Relaxed point defects in GeTe (R3m)

Each is one defect in a periodic cell, named by the atoms that it adds and removes. Nearby atoms may have rearranged, and its site needn't be the most stable one. Unless it was free, the lattice is the bulk crystal's, which may come from another functional.

One Te vacancy (Ge25Te24, charge +2), loosely relaxed in r2SCAN:
49
Lattice="0 0 -11.0582 10.4679 6.0437 -3.6861 0 -12.0873 -3.6861" pbc="T T T"
Ge 8.082 -4.674 -14.968
Ge 0.014 -12.077 -14.689
Ge 2.078 -8.445 -14.718
Te 6.296 -5.995 -13.328
Te 8.36 -2.419 -13.3
Te 0.011 -9.643 -13.212
Te 2.098 -6.016 -13.207
Te 4.141 -2.38 -13.236
Te 6.258 1.202 -13.187
Te 8.35 4.822 -13.224
Ge 2.424 -10.685 -11.324
Ge 10.462 3.294 -11.28
Ge 0.003 -7.369 -11.08
Ge 6.418 3.705 -11.142
Ge 4.19 -7.182 -11.041
Ge 2.105 -3.637 -11.01
Ge 6.297 -3.642 -10.967
Ge 4.195 -0.021 -11.031
Ge 8.324 -0.045 -11.047
Ge 10.44 -3.661 -10.942
Te 2.166 -8.46 -9.633
Te 8.423 2.404 -9.644
Te -0.001 -4.823 -9.522
Te 4.213 -4.819 -9.509
Te 2.122 -1.212 -9.526
Te 6.306 -1.216 -9.518
Te 4.201 2.426 -9.522
Te 8.362 -4.826 -9.437
Ge 2.118 -6.089 -7.351
Ge 6.243 -6.097 -7.354
Ge 4.086 -2.355 -7.391
Ge 6.341 1.178 -7.356
Ge 8.372 -2.404 -7.331
Ge 10.461 1.236 -7.283
Ge 8.404 4.848 -7.281
Te 0.01 -7.309 -5.869
Te 2.086 -3.638 -5.926
Te 4.223 0.063 -5.947
Te 6.345 3.663 -5.87
Te 4.174 -7.265 -5.815
Te 6.291 -3.634 -5.839
Te 8.4 0.014 -5.83
Ge 4.124 -4.854 -3.674
Ge 6.251 -1.168 -3.666
Ge 8.309 2.411 -3.664
Ge 2.048 -1.22 -3.571
Ge 4.136 2.389 -3.576
Te 0.001 -2.434 -2.057
Te 2.097 1.207 -2.041

One Te vacancy (Ge25Te24, charge -2), relaxed in r2SCAN:
49
Lattice="0 0 -11.0582 10.4679 6.0437 -3.6861 0 -12.0873 -3.6861" pbc="T T T"
Ge 8.549 -4.957 -14.466
Te 0.144 -9.637 -13.309
Te 4.236 -9.638 -13.342
Te 2.169 -6.027 -13.304
Te 4.211 -2.359 -13.338
Te 6.368 1.286 -13.326
Te 8.501 4.905 -13.276
Te 6.321 -6.021 -13.232
Te 8.455 -2.383 -13.213
Ge 10.447 -3.907 -11.338
Ge 6.27 -3.549 -11.196
Ge 4.239 0.026 -11.159
Ge 8.431 -0.002 -11.065
Ge 6.283 3.628 -11.12
Ge 0.072 -7.192 -10.964
Ge 4.146 -7.198 -11.003
Ge 2.158 -3.507 -11.05
Ge 10.451 3.834 -10.776
Te 8.407 -4.791 -9.612
Te 4.271 -4.747 -9.596
Te 6.328 -1.153 -9.616
Te 2.192 -1.099 -9.617
Te 2.157 -8.407 -9.503
Te 0.091 -4.726 -9.545
Te 8.412 2.437 -9.545
Ge 10.067 5.813 -9.081
Ge 2.082 -6.13 -7.519
Ge 4.232 -9.643 -7.435
Ge 6.395 -6.01 -7.395
Ge 8.511 -2.419 -7.37
Ge 4.271 -2.382 -7.273
Ge 6.306 1.144 -7.322
Ge 8.446 4.874 -7.274
Te 0.065 -7.259 -5.966
Te 4.298 -7.213 -5.957
Te 6.419 -3.597 -5.862
Te 8.49 0.028 -5.913
Te 6.317 3.645 -5.863
Te 2.162 -3.577 -5.835
Te 4.265 0.033 -5.816
Ge 1.843 -1.089 -3.963
Ge 2.142 -8.426 -3.791
Ge 0.063 -4.886 -3.825
Ge 6.196 -1.172 -3.833
Ge 4.216 -4.787 -3.695
Ge 8.459 2.498 -3.708
Te 2.142 1.237 -2.273
Te 0.052 -2.412 -2.24
Ge 0.112 0.063 -0.102

One Te vacancy (Ge25Te24, charge +1, atomic moments summing to 0.4 μB), relaxed in r2SCAN:
49
Lattice="0 0 -11.0582 10.4679 6.0437 -3.6861 0 -12.0873 -3.6861" pbc="T T T"
Ge 10.459 -6.046 -18.354
Ge 8.18 -4.747 -14.901
Ge 2.093 -8.463 -14.718
Te 6.293 -6.012 -13.318
Te 4.148 -2.382 -13.258
Te 8.378 -2.429 -13.295
Te 0.014 -9.64 -13.219
Te 2.101 -6.021 -13.222
Te 6.269 1.206 -13.206
Te 8.332 4.81 -13.211
Ge 10.446 3.415 -11.218
Ge 0.001 -7.324 -11.068
Ge 8.331 -0.029 -11.052
Ge 6.351 3.666 -11.118
Ge 4.186 -7.197 -11.046
Ge 8.415 -7.228 -11.005
Ge 2.095 -3.638 -11.009
Ge 6.304 -3.646 -10.98
Ge 10.457 -3.649 -10.969
Ge 4.188 0.001 -11.033
Te 2.145 -8.459 -9.627
Te 6.349 -8.42 -9.571
Te 8.408 2.416 -9.631
Te 0.005 -4.788 -9.499
Te 4.208 -4.822 -9.524
Te 8.373 -4.826 -9.459
Te 2.128 -1.211 -9.534
Te 6.306 -1.211 -9.533
Te 4.147 2.394 -9.472
Ge 2.271 1.312 -7.548
Ge 2.112 -6.064 -7.361
Ge 6.261 -6.087 -7.361
Ge 4.129 -2.379 -7.38
Ge 6.328 1.181 -7.359
Ge 8.366 -2.412 -7.327
Ge 10.46 1.24 -7.296
Te 0.014 -7.304 -5.889
Te 2.084 -3.613 -5.925
Te 4.216 0.045 -5.94
Te 4.179 -7.26 -5.834
Te 6.328 -3.647 -5.812
Te 8.394 0.011 -5.84
Ge 4.136 -4.858 -3.681
Ge 6.268 -1.184 -3.673
Ge 8.327 2.421 -3.674
Ge 2.069 -1.208 -3.599
Ge 4.155 2.398 -3.604
Te 0.008 -2.423 -2.088
Te 2.114 1.219 -2.069

One Te vacancy (Ge25Te24, charge -3, atomic moments summing to 0.6 μB), relaxed in r2SCAN:
49
Lattice="0 0 -11.0582 10.4679 6.0437 -3.6861 0 -12.0873 -3.6861" pbc="T T T"
Ge 6.265 -8.469 -14.774
Ge 8.577 -4.953 -14.469
Te 4.206 -9.656 -13.314
Te 0.115 -9.644 -13.326
Te 2.159 -6.043 -13.306
Te 4.207 -2.377 -13.317
Te 6.358 1.264 -13.295
Te 8.49 4.9 -13.294
Te 6.318 -6.031 -13.222
Te 8.456 -2.389 -13.209
Ge 8.561 -7.142 -11.159
Ge 6.278 -3.564 -11.163
Ge 4.228 0.027 -11.167
Ge 2.142 -3.52 -11.082
Ge 8.425 0.002 -11.066
Ge 0.068 -7.199 -10.96
Ge 4.173 -7.234 -10.964
Te 4.258 -4.759 -9.587
Te 8.396 -4.796 -9.597
Te 0.072 -4.738 -9.552
Te 6.311 -1.156 -9.619
Te 2.17 -1.124 -9.64
Te 2.136 -8.413 -9.468
Te 8.402 2.446 -9.535
Ge 10.267 5.928 -9.171
Ge 0.015 -9.923 -7.646
Ge 2.085 -6.14 -7.492
Ge 6.39 -6.022 -7.427
Ge 8.491 -2.428 -7.395
Ge 4.264 -2.388 -7.27
Ge 6.287 1.185 -7.284
Ge 0.001 -2.183 -7.095
Te 2.138 -10.851 -5.961
Te 0.047 -7.256 -5.943
Te 4.275 -7.208 -5.925
Te 6.4 -3.613 -5.869
Te 8.468 0.023 -5.899
Te 2.156 -3.574 -5.832
Te 4.252 0.012 -5.784
Te 6.287 3.627 -5.835
Ge 1.881 -1.069 -3.957
Ge 2.137 -8.438 -3.796
Ge 0.05 -4.87 -3.786
Ge 6.189 -1.168 -3.808
Ge 4.283 2.474 -3.766
Ge 4.213 -4.793 -3.696
Ge 8.447 2.498 -3.737
Te 0.04 -2.417 -2.225
Ge 0.089 0.052 -0.139

One Ge vacancy (Ge24Te25, charge -2), relaxed in r2SCAN:
49
Lattice="0 0 -11.0582 10.4679 6.0437 -3.6861 0 -12.0873 -3.6861" pbc="T T T"
Ge 6.406 -8.386 -14.882
Ge 10.444 -1.338 -14.872
Ge 8.348 -4.862 -14.792
Ge 4.188 -4.824 -14.739
Ge 2.04 -8.477 -14.603
Ge 8.329 2.424 -14.614
Te 6.285 -6.032 -13.251
Te 4.175 -2.396 -13.266
Te 8.377 -2.432 -13.284
Te 2.12 -6.002 -13.214
Te 6.261 1.194 -13.222
Te 0.016 -9.644 -13.136
Te 8.348 4.818 -13.127
Ge 4.201 -7.29 -11.061
Ge 8.387 -0.006 -11.055
Ge 10.432 3.615 -11.102
Ge 6.326 -3.653 -11.029
Ge 2.089 -3.599 -10.941
Ge 4.146 -0.044 -10.916
Te 0.003 -12.083 -9.585
Te 2.115 -8.455 -9.568
Te 8.417 -4.832 -9.589
Te 8.384 2.413 -9.568
Te 0.015 -4.822 -9.51
Te 4.226 -4.847 -9.535
Te 6.331 -1.204 -9.526
Te 4.174 2.407 -9.499
Te 2.123 -1.211 -9.449
Ge 4.068 -2.371 -7.5
Ge 0.002 -9.69 -7.411
Ge 2.062 -6.042 -7.382
Ge 2.118 1.222 -7.412
Ge 6.257 1.236 -7.374
Ge 8.396 4.843 -7.418
Ge 8.396 -2.435 -7.254
Ge 10.465 1.261 -7.346
Ge 6.267 -6.087 -7.241
Te 0.017 -7.272 -5.896
Te 4.163 -7.26 -5.853
Te 2.084 -3.615 -5.915
Te 4.206 0.017 -5.881
Te 6.328 3.652 -5.876
Te 6.3 -3.621 -5.825
Te 8.38 0.038 -5.848
Ge 2.081 -1.2 -3.727
Ge 6.265 -1.237 -3.692
Ge 4.116 2.377 -3.682
Te 0.026 -2.383 -2.218
Te 2.06 1.189 -2.191

One interstitial Te atom (Ge25Te26, charge -2), loosely relaxed in r2SCAN:
51
Lattice="0 0 -11.0582 10.4679 6.0437 -3.6861 0 -12.0873 -3.6861" pbc="T T T"
Ge 4.218 -4.845 -14.682
Ge 6.329 -1.216 -14.705
Ge 8.465 -4.873 -14.389
Te 0.079 -9.553 -13.556
Te 8.551 4.933 -13.396
Te 2.151 -6.073 -13.298
Te 6.419 1.242 -13.254
Te 6.322 -6.089 -13.162
Te 4.289 -2.474 -13.162
Te 8.564 -2.466 -12.94
Ge 6.549 3.778 -11.357
Ge 4.358 0.145 -11.33
Ge 2.109 -3.694 -11.134
Ge 6.258 -3.65 -11.019
Ge 8.384 0.027 -10.997
Ge 4.026 -7.394 -10.874
Ge 0.045 -7.244 -10.791
Te 4.521 2.606 -10.01
Te 2.242 -1.206 -9.884
Te 6.289 -1.152 -9.612
Te 4.203 -4.841 -9.538
Te 8.34 -4.825 -9.451
Te 0.005 -4.722 -9.532
Te 8.358 2.469 -9.474
Te 2.032 -8.147 -8.981
Te 10.351 5.969 -8.959
Ge 0.786 0.436 -8.084
Ge 6.444 -5.988 -7.468
Te 2.938 1.691 -7.514
Ge 8.33 -2.372 -7.442
Ge 0.014 -9.558 -7.322
Ge 2.105 -5.999 -7.331
Ge 10.438 1.194 -7.331
Ge 8.399 4.843 -7.28
Ge 6.056 1.145 -7.21
Ge 4.215 -2.38 -7.097
Ge 0.016 -2.33 -7.016
Te 4.283 -7.148 -5.881
Te 8.373 0.016 -5.86
Te 0.001 -7.145 -5.791
Te 6.386 -3.675 -5.839
Te 10.463 3.587 -5.762
Te 6.135 3.539 -5.73
Te 2.147 -3.439 -5.56
Te 4.428 -0.206 -5.292
Ge 2.301 -8.393 -3.951
Ge 8.503 2.532 -3.79
Ge 4.323 2.495 -3.668
Ge 2.207 -1.249 -3.636
Te 2.173 1.255 -2.131
Ge 0.138 0.079 -0.351

One interstitial Te atom (Ge25Te26, charge -1, atomic moments summing to 0.6 μB), relaxed in r2SCAN:
51
Lattice="0 0 -11.0582 10.4679 6.0437 -3.6861 0 -12.0873 -3.6861" pbc="T T T"
Ge 4.224 -4.847 -14.673
Ge 6.288 -1.223 -14.736
Ge 8.443 -4.848 -14.428
Te 0.125 -9.558 -13.507
Te 8.557 4.937 -13.352
Te 2.162 -6.071 -13.259
Te 6.383 1.222 -13.277
Te 6.326 -6.078 -13.17
Te 4.268 -2.492 -13.161
Te 8.49 -2.447 -13.006
Ge 4.378 0.086 -11.366
Ge 6.647 3.833 -11.338
Ge 2.105 -3.689 -11.066
Ge 6.262 -3.617 -10.983
Ge 8.382 0.036 -10.986
Ge 4.019 -7.385 -10.841
Ge 0.015 -7.227 -10.82
Te 4.494 2.594 -10.167
Te 2.254 -1.162 -9.82
Te 6.289 -1.138 -9.572
Te 4.191 -4.823 -9.49
Te 0.006 -4.725 -9.491
Te 10.445 -1.105 -9.478
Te 8.371 2.47 -9.478
Te 8.336 -4.833 -9.435
Te 1.974 -8.236 -9.059
Te 10.35 5.969 -8.968
Ge 0.838 0.478 -7.97
Te 3.148 1.808 -7.691
Ge 4.315 -9.595 -7.37
Ge 2.087 -6.03 -7.366
Ge 6.45 -5.992 -7.449
Ge 8.331 -2.376 -7.388
Ge -0.001 -9.576 -7.32
Ge 8.391 4.842 -7.251
Ge 6.089 1.124 -7.159
Ge 0.027 -2.359 -7.056
Ge 4.217 -2.422 -7.133
Te 4.254 -7.17 -5.906
Te 6.386 -3.676 -5.808
Te 8.391 -0.007 -5.808
Te 6.175 3.562 -5.693
Te 10.452 3.593 -5.745
Te 2.128 -3.514 -5.629
Te 4.323 -0.219 -5.374
Ge 2.263 -8.338 -3.994
Ge 8.505 2.539 -3.766
Ge 0.002 -4.856 -3.61
Ge 2.18 -1.256 -3.632
Te 2.132 1.232 -2.161
Ge 0.193 0.112 -0.307

One interstitial Ge atom (Ge26Te25, charge +4), relaxed in r2SCAN:
51
Lattice="0 0 -11.0582 10.4679 6.0437 -3.6861 0 -12.0873 -3.6861" pbc="T T T"
Te 10.428 -3.602 -17.018
Ge 4.187 -4.83 -14.671
Ge 8.243 -4.784 -14.738
Ge 8.389 2.39 -14.69
Ge 6.368 -1.167 -14.589
Te 2.153 -6.031 -13.194
Te 6.318 -5.981 -13.189
Te 4.255 -2.366 -13.16
Te 8.485 -2.417 -13.189
Te 8.356 4.821 -13.199
Te 6.357 1.238 -13.124
Ge 2.05 -3.855 -11.149
Ge 4.17 0.01 -11.079
Ge 10.449 3.483 -11.054
Ge 0.026 -7.294 -11.044
Ge 4.34 -7.058 -10.974
Ge 6.279 -3.568 -10.989
Ge 8.388 -0.007 -10.989
Ge 6.488 3.741 -11.027
Ge 3.164 -10.259 -10.891
Te 10.362 5.98 -9.683
Te 0.037 -4.881 -9.579
Te 2.099 -1.258 -9.649
Te 4.246 2.45 -9.561
Te 8.435 -4.801 -9.489
Te 4.252 -4.734 -9.497
Te 6.327 -1.164 -9.508
Te 8.45 2.413 -9.505
Te 2.275 -8.222 -9.448
Ge 1.23 0.706 -8.086
Ge 8.158 -2.344 -7.462
Ge 4.162 -2.375 -7.357
Ge 0.02 -9.64 -7.261
Ge 6.267 -6.019 -7.319
Ge 6.526 1.241 -7.287
Ge 8.411 4.852 -7.303
Ge 2.175 -5.991 -7.219
Te 6.259 -3.571 -5.892
Te 0.084 -7.223 -5.791
Te 4.25 -7.199 -5.754
Te 2.149 -3.534 -5.815
Te 4.484 0.04 -5.764
Te 8.491 0.004 -5.811
Te 6.411 3.702 -5.84
Ge 10.309 5.949 -3.797
Ge 2.092 -8.488 -3.706
Ge 0.05 -4.872 -3.619
Ge 2.132 -1.213 -3.575
Ge 4.251 2.453 -3.523
Te 0.064 -2.388 -2.115
Te 2.177 1.256 -2.085

One interstitial Ge atom (Ge26Te25, charge +2), loosely relaxed in r2SCAN:
51
Lattice="0 0 -11.0582 10.4679 6.0437 -3.6861 0 -12.0873 -3.6861" pbc="T T T"
Te 10.464 -3.64 -16.971
Ge 2.109 -8.452 -14.656
Ge 6.275 -1.234 -14.723
Ge 10.425 -1.182 -14.712
Ge 8.279 -4.862 -14.649
Ge 8.305 2.4 -14.492
Te 4.174 -2.401 -13.27
Te 6.202 -6.059 -13.195
Te 2.061 -6.045 -13.236
Te 8.352 -2.395 -13.221
Te 6.216 1.187 -13.216
Te 8.171 4.707 -12.746
Ge 0.439 0.246 -11.197
Ge 2.08 -3.658 -11.076
Ge 6.134 -3.614 -11.124
Ge 4.148 -7.29 -11.025
Ge 8.351 -0.059 -11.041
Ge 4.205 0.001 -10.974
Ge 10.404 3.548 -10.965
Ge 6.276 3.613 -10.992
Te 8.394 -4.777 -9.835
Te 2.054 -8.464 -9.565
Te 4.165 -4.845 -9.561
Te 2.088 -1.214 -9.596
Te 0.014 -4.831 -9.517
Te 6.26 -1.244 -9.549
Te 8.33 2.346 -9.504
Te 10.444 6.025 -9.547
Te 4.104 2.363 -9.404
Ge 8.607 4.965 -7.799
Ge 0.084 -9.632 -7.464
Ge 2.238 1.283 -7.452
Ge 8.344 -2.419 -7.393
Ge 10.413 1.071 -7.443
Ge 2.074 -6.044 -7.35
Ge 4.197 -2.477 -7.332
Ge 6.236 1.186 -7.342
Ge 6.237 -6.102 -7.114
Te 0.007 -7.272 -5.897
Te 4.177 -0.041 -5.878
Te 8.362 -0.023 -5.882
Te 2.035 -10.911 -5.831
Te 4.142 -7.3 -5.838
Te 2.105 -3.665 -5.846
Te 6.298 -3.625 -5.824
Te 6.152 3.546 -5.821
Ge 8.72 5.031 -4.5
Ge 2.169 -1.157 -3.777
Ge 4.371 2.523 -3.835
Ge 4.13 -4.828 -3.666
Te 0.064 -2.435 -2.462

One interstitial Ge atom (Ge26Te25, charge +1, atomic moments summing to 0.6 μB), loosely relaxed in r2SCAN:
51
Lattice="0 0 -11.0582 10.4679 6.0437 -3.6861 0 -12.0873 -3.6861" pbc="T T T"
Te 10.443 -3.648 -16.907
Ge 2.068 -8.447 -14.65
Ge 8.33 -4.854 -14.685
Ge 6.264 -1.232 -14.718
Ge 10.435 -1.206 -14.711
Ge 8.287 2.368 -14.537
Te 4.175 -2.407 -13.27
Te 6.205 -6.064 -13.193
Te 2.055 -6.036 -13.238
Te 8.362 -2.395 -13.222
Te 6.208 1.182 -13.208
Te 8.157 4.708 -12.709
Ge 0.457 0.257 -11.218
Ge 4.195 -7.283 -11.106
Ge 6.187 -3.641 -11.111
Ge 2.071 -3.654 -11.047
Ge 8.348 -0.061 -11.037
Ge 4.19 -0.037 -10.967
Ge 6.224 3.588 -10.986
Ge 10.434 3.59 -10.999
Te 8.431 -4.771 -9.777
Te 2.079 -8.457 -9.569
Te 4.188 -4.869 -9.567
Te 6.273 -1.254 -9.554
Te 0.002 -4.834 -9.52
Te 2.069 -1.228 -9.532
Te 8.323 2.355 -9.509
Te 10.432 6.022 -9.523
Te 4.076 2.348 -9.421
Ge 8.474 4.883 -7.654
Ge 0.111 -9.63 -7.509
Ge 8.344 -2.433 -7.363
Ge 10.416 1.127 -7.424
Ge 2.159 1.242 -7.41
Ge 6.264 1.224 -7.42
Ge 2.07 -6.054 -7.347
Ge 4.181 -2.457 -7.337
Ge 6.196 -6.1 -7.168
Te 6.242 3.601 -5.968
Te 0.009 -7.27 -5.896
Te 4.19 -0.019 -5.883
Te 8.35 0.01 -5.882
Te 4.131 -7.305 -5.833
Te 2.112 -3.659 -5.849
Te 6.289 -3.634 -5.832
Ge 8.738 5.041 -4.355
Ge 2.187 -1.14 -3.825
Ge 4.275 2.465 -3.829
Ge 4.125 -4.836 -3.662
Te 0.089 -2.41 -2.401
Te 2.166 1.248 -2.285

Te in place of one Ge atom (Ge24Te26, charge +2), relaxed in r2SCAN:
50
Lattice="0 0 -11.0582 10.4679 6.0437 -3.6861 0 -12.0873 -3.6861" pbc="T T T"
Ge 2.128 -8.437 -14.747
Ge 4.176 -4.83 -14.73
Ge 8.375 -4.836 -14.703
Ge 6.261 -1.227 -14.72
Ge 8.369 2.357 -14.746
Te 2.101 -6.037 -13.259
Te 6.295 -6.046 -13.253
Te 4.194 -2.418 -13.242
Te 8.398 -2.409 -13.244
Te 6.295 1.194 -13.245
Te 8.291 4.785 -13.19
Te 0 -9.485 -13.146
Ge 2.089 -3.674 -11.054
Ge 6.217 -3.612 -11.064
Ge 4.227 0.007 -11.059
Ge 0.02 -7.259 -10.995
Ge 4.183 -7.267 -11.044
Ge 10.46 -3.638 -11.043
Te 0.012 0.004 -11.002
Ge 8.381 -0.018 -11.045
Ge 6.292 3.626 -11.034
Te 0.006 -4.817 -9.554
Te 4.197 -4.843 -9.574
Te 8.342 -4.821 -9.596
Te 6.296 -1.211 -9.573
Te 4.224 2.431 -9.586
Te 8.386 2.424 -9.568
Te 2.111 -8.471 -9.548
Te 2.258 -1.308 -9.458
Ge 6.228 -6.023 -7.378
Ge 8.332 -2.399 -7.37
Ge 10.451 1.145 -7.376
Ge 6.272 1.204 -7.355
Ge 8.34 4.812 -7.369
Ge 2.072 -6.056 -7.347
Ge 0.006 -2.418 -7.33
Ge 4.196 -2.398 -7.309
Ge 2.076 1.194 -7.318
Te 0.009 -7.251 -5.871
Te 4.185 -7.238 -5.876
Te 2.118 -3.616 -5.871
Te 6.304 -3.636 -5.872
Te 4.192 0.014 -5.858
Te 8.379 0.007 -5.884
Te 6.262 3.609 -5.866
Te 10.466 3.586 -5.906
Te 0.009 0.005 -5.839
Ge 2.078 -1.214 -3.671
Ge 4.219 2.432 -3.65
Te 2.102 1.209 -2.167

Te in place of one Ge atom (Ge24Te26, charge +1, atomic moments summing to 0.6 μB), relaxed in r2SCAN:
50
Lattice="0 0 -11.0582 10.4679 6.0437 -3.6861 0 -12.0873 -3.6861" pbc="T T T"
Te 10.446 -3.505 -16.858
Ge 2.117 -8.469 -14.708
Ge 8.372 -4.871 -14.705
Ge 4.172 -4.836 -14.734
Ge 6.273 -1.233 -14.717
Ge 8.332 2.402 -14.666
Te 2.096 -6.047 -13.255
Te 6.28 -6.053 -13.235
Te 4.2 -2.421 -13.242
Te 8.396 -2.414 -13.242
Te 6.272 1.184 -13.243
Te 10.465 1.221 -13.228
Te 8.175 4.713 -13.006
Ge 4.215 -7.269 -11.066
Ge 2.088 -3.684 -11.054
Ge 6.235 -3.612 -11.055
Ge 6.296 3.635 -11.071
Ge 0.006 -7.248 -10.999
Ge 4.196 0.018 -11.022
Ge 8.374 -0.017 -11.049
Ge 10.44 3.637 -11.014
Te 2.118 -8.465 -9.553
Te 4.203 -4.843 -9.572
Te 8.396 -4.816 -9.597
Te 6.285 -1.207 -9.57
Te 2.187 -1.292 -9.487
Te 4.149 2.391 -9.501
Te 8.367 2.419 -9.55
Ge 0.034 -9.67 -7.392
Ge 8.325 -2.398 -7.37
Ge 2.122 1.219 -7.362
Ge 6.284 1.234 -7.379
Ge 10.459 1.156 -7.371
Ge 8.382 4.837 -7.405
Ge 6.25 -6.083 -7.294
Ge 2.072 -6.044 -7.345
Ge 4.195 -2.42 -7.316
Te 4.163 -7.253 -5.873
Te 0.01 -7.248 -5.871
Te 2.112 -3.616 -5.866
Te 6.291 -3.641 -5.859
Te 4.202 0.016 -5.865
Te 8.377 0.013 -5.885
Te 6.298 3.632 -5.894
Te 0.005 0.002 -5.845
Ge 2.115 -1.186 -3.703
Ge 4.228 2.437 -3.742
Te 2.184 1.258 -2.252
Te 0.028 -2.413 -2.226
Te 0.056 0.03 -0.022

Ge in place of one Te atom (Ge26Te24, charge -2), relaxed in r2SCAN:
50
Lattice="0 0 -11.0582 10.4679 6.0437 -3.6861 0 -12.0873 -3.6861" pbc="T T T"
Ge 4.185 -4.822 -14.718
Ge 6.258 -1.236 -14.729
Ge 10.449 -1.172 -14.696
Ge 8.389 2.445 -14.739
Ge 8.528 -4.971 -14.515
Te 4.18 -9.672 -13.25
Te 2.087 -6.048 -13.259
Te 4.167 -2.397 -13.275
Te 6.305 1.232 -13.274
Te 8.411 4.857 -13.26
Te 0.012 -9.667 -13.244
Te 6.271 -6.063 -13.191
Te 8.375 -2.422 -13.226
Ge 10.445 -6.053 -13.068
Ge 2.086 -3.598 -11.051
Ge 6.247 -3.618 -11.097
Ge 4.159 -0.019 -11.054
Ge 4.198 -7.301 -11.005
Ge 8.389 -0.007 -11.034
Ge 6.235 3.6 -11.017
Ge 10.427 3.829 -10.825
Te 4.188 -4.824 -9.572
Te 8.386 -4.832 -9.602
Te 2.099 -1.196 -9.557
Te 6.272 -1.206 -9.575
Te 2.059 -8.476 -9.516
Te 0.013 -4.798 -9.537
Te 8.351 2.42 -9.506
Ge 8.713 5.029 -7.625
Ge 0.016 -9.859 -7.488
Ge 2.06 -6.047 -7.352
Ge 6.309 -6.046 -7.367
Ge 8.395 -2.435 -7.368
Ge 10.456 1.176 -7.412
Ge 4.21 -2.452 -7.324
Ge 6.246 1.237 -7.316
Ge 1.865 1.077 -7.114
Te 0.008 -7.275 -5.902
Te 4.22 -7.241 -5.9
Te 2.09 -3.621 -5.851
Te 6.318 -3.634 -5.852
Te 8.385 -0.001 -5.885
Te 4.159 -0.021 -5.828
Te 6.261 3.613 -5.836
Ge 1.945 -1.102 -3.799
Ge 4.291 2.477 -3.799
Ge 2.061 -8.473 -3.68
Te 0.01 -2.406 -2.23
Te 2.103 1.215 -2.23
Ge 0.021 0.012 -0.041
